Relaxed structures: Sr2Pd5P2

One point defect at a time was put into Sr2Pd5P2: P vacancy; Sr vacancy (12-fold site); Sr vacancy (16-fold site). The perfect cell has 36 atoms. Its lattice was held, and the atoms relaxed.

Sr2Pd5P2 (P4/mmm), relaxed in r2SCAN:
{"group": "P4/mmm", "cell": {"a": 4.264, "c": 8.878}, "sites": [["P", "2h", 0.5, 0.5, 0.3716], ["Pd", "1c", 0.5, 0.5, 0], ["Pd", "4i", 0, 0.5, 0.2406], ["Sr", "1a", 0, 0, 0], ["Sr", "1b", 0, 0, 0.5]]}

Sr2Pd5P2 (P4/mmm), relaxed in PBEsol:
{"group": "P4/mmm", "cell": {"a": 4.214, "c": 8.798}, "sites": [["P", "2h", 0.5, 0.5, 0.3702], ["Pd", "1c", 0.5, 0.5, 0], ["Pd", "4i", 0, 0.5, 0.2394], ["Sr", "1a", 0, 0, 0], ["Sr", "1b", 0, 0, 0.5]]}

Sr2Pd5P2 (P4/mmm), relaxed in r2SCAN+D3(BJ)-ATM:
{"group": "P4/mmm", "cell": {"a": 4.243, "c": 8.848}, "sites": [["P", "2h", 0.5, 0.5, 0.3723], ["Pd", "1c", 0.5, 0.5, 0], ["Pd", "4i", 0, 0.5, 0.2401], ["Sr", "1a", 0, 0, 0], ["Sr", "1b", 0, 0, 0.5]]}

A neutral P vacancy in Sr2Pd5P2 (P4/mmm), 36-atom cell, relaxed in r2SCAN:
{"group": "I4mm", "cell": {"a": 8.527, "c": 17.755}, "sites": [["P", "2a", 0, 0, 0.0649], ["P", "2a", 0, 0, 0.6166], ["P", "2a", 0, 0, 0.9379], ["P", "4b", 0, 0.5, 0.0568], ["P", "4b", 0, 0.5, 0.4226], ["Pd", "2a", 0, 0, 0.253], ["Pd", "2a", 0, 0, 0.75], ["Pd", "4b", 0, 0.5, 0.2532], ["Pd", "8d", 0, 0.2396, 0.3689], ["Pd", "8d", 0, 0.2451, 0.8699], ["Pd", "8d", 0, 0.2484, 0.125], ["Pd", "8d", 0, 0.2709, 0.6332], ["Sr", "8c", 0.2398, 0.2398, 0.4973], ["Sr", "8c", 0.2458, 0.2458, 0.2499]]}

A neutral P vacancy in Sr2Pd5P2 (P4/mmm), 36-atom cell, relaxed in PBEsol:
{"group": "I4mm", "cell": {"a": 8.428, "c": 17.596}, "sites": [["P", "2a", 0, 0, 0.0659], ["P", "2a", 0, 0, 0.6108], ["P", "2a", 0, 0, 0.9375], ["P", "4b", 0, 0.5, 0.0576], ["P", "4b", 0, 0.5, 0.423], ["Pd", "2a", 0, 0, 0.2519], ["Pd", "2a", 0, 0, 0.7474], ["Pd", "4b", 0, 0.5, 0.2534], ["Pd", "8d", 0, 0.2401, 0.3685], ["Pd", "8d", 0, 0.2451, 0.8692], ["Pd", "8d", 0, 0.2493, 0.1262], ["Pd", "8d", 0, 0.2697, 0.6342], ["Sr", "8c", 0.2396, 0.2396, 0.4975], ["Sr", "8c", 0.2458, 0.2458, 0.2503]]}

A neutral P vacancy in Sr2Pd5P2 (P4/mmm), 36-atom cell, relaxed in r2SCAN+D3(BJ)-ATM:
{"group": "I4mm", "cell": {"a": 8.486, "c": 17.696}, "sites": [["P", "2a", 0, 0, 0.0646], ["P", "2a", 0, 0, 0.6132], ["P", "2a", 0, 0, 0.9381], ["P", "4b", 0, 0.5, 0.0565], ["P", "4b", 0, 0.5, 0.4239], ["Pd", "2a", 0, 0, 0.2525], ["Pd", "2a", 0, 0, 0.7482], ["Pd", "4b", 0, 0.5, 0.2532], ["Pd", "8d", 0, 0.2395, 0.369], ["Pd", "8d", 0, 0.2452, 0.8697], ["Pd", "8d", 0, 0.2485, 0.1255], ["Pd", "8d", 0, 0.2707, 0.6335], ["Sr", "8c", 0.2395, 0.2395, 0.4975], ["Sr", "8c", 0.2459, 0.2459, 0.2502]]}

A neutral Sr vacancy (12-fold site) in Sr2Pd5P2 (P4/mmm), 36-atom cell, relaxed in r2SCAN:
{"group": "I4/mmm", "cell": {"a": 8.527, "c": 17.755}, "sites": [["P", "16m", 0.2483, 0.2483, 0.1829], ["Pd", "8h", 0.2389, 0.2389, 0], ["Pd", "16n", 0, 0.2386, 0.116], ["Pd", "16n", 0, 0.2506, 0.3791], ["Sr", "2b", 0, 0, 0.5], ["Sr", "4c", 0, 0.5, 0], ["Sr", "4d", 0, 0.5, 0.25], ["Sr", "4e", 0, 0, 0.2496]]}

A neutral Sr vacancy (12-fold site) in Sr2Pd5P2 (P4/mmm), 36-atom cell, relaxed in PBEsol:
{"group": "I4/mmm", "cell": {"a": 8.428, "c": 17.596}, "sites": [["P", "16m", 0.2483, 0.2483, 0.1824], ["Pd", "8h", 0.2398, 0.2398, 0], ["Pd", "16n", 0, 0.239, 0.1155], ["Pd", "16n", 0, 0.2511, 0.3799], ["Sr", "2b", 0, 0, 0.5], ["Sr", "4c", 0, 0.5, 0], ["Sr", "4d", 0, 0.5, 0.25], ["Sr", "4e", 0, 0, 0.2497]]}

A neutral Sr vacancy (12-fold site) in Sr2Pd5P2 (P4/mmm), 36-atom cell, relaxed in r2SCAN+D3(BJ)-ATM:
{"group": "I4/mmm", "cell": {"a": 8.486, "c": 17.696}, "sites": [["P", "16m", 0.2483, 0.2483, 0.1842], ["Pd", "8h", 0.2388, 0.2388, 0], ["Pd", "16n", 0, 0.2387, 0.1159], ["Pd", "16n", 0, 0.2506, 0.3793], ["Sr", "2b", 0, 0, 0.5], ["Sr", "4c", 0, 0.5, 0], ["Sr", "4d", 0, 0.5, 0.25], ["Sr", "4e", 0, 0, 0.2495]]}

A neutral Sr vacancy (16-fold site) in Sr2Pd5P2 (P4/mmm), 36-atom cell, relaxed in r2SCAN:
{"group": "I4/mmm", "cell": {"a": 8.527, "c": 17.755}, "sites": [["P", "16m", 0.2484, 0.2484, 0.0639], ["Pd", "8f", 0.25, 0.25, 0.25], ["Pd", "16n", 0, 0.2423, 0.1267], ["Pd", "16n", 0, 0.2504, 0.3714], ["Sr", "2b", 0, 0, 0.5], ["Sr", "4c", 0, 0.5, 0], ["Sr", "4d", 0, 0.5, 0.25], ["Sr", "4e", 0, 0, 0.2504]]}

A neutral Sr vacancy (16-fold site) in Sr2Pd5P2 (P4/mmm), 36-atom cell, relaxed in PBEsol:
{"group": "I4/mmm", "cell": {"a": 8.428, "c": 17.596}, "sites": [["P", "16m", 0.2481, 0.2481, 0.0647], ["Pd", "8f", 0.25, 0.25, 0.25], ["Pd", "16n", 0, 0.2434, 0.1278], ["Pd", "16n", 0, 0.2504, 0.3708], ["Sr", "2b", 0, 0, 0.5], ["Sr", "4c", 0, 0.5, 0], ["Sr", "4d", 0, 0.5, 0.25], ["Sr", "4e", 0, 0, 0.2505]]}

A neutral Sr vacancy (16-fold site) in Sr2Pd5P2 (P4/mmm), 36-atom cell, relaxed in r2SCAN+D3(BJ)-ATM:
{"group": "I4/mmm", "cell": {"a": 8.486, "c": 17.696}, "sites": [["P", "16m", 0.2482, 0.2482, 0.0636], ["Pd", "8f", 0.25, 0.25, 0.25], ["Pd", "16n", 0, 0.2425, 0.127], ["Pd", "16n", 0, 0.2503, 0.3711], ["Sr", "2b", 0, 0, 0.5], ["Sr", "4c", 0, 0.5, 0], ["Sr", "4d", 0, 0.5, 0.25], ["Sr", "4e", 0, 0, 0.2504]]}
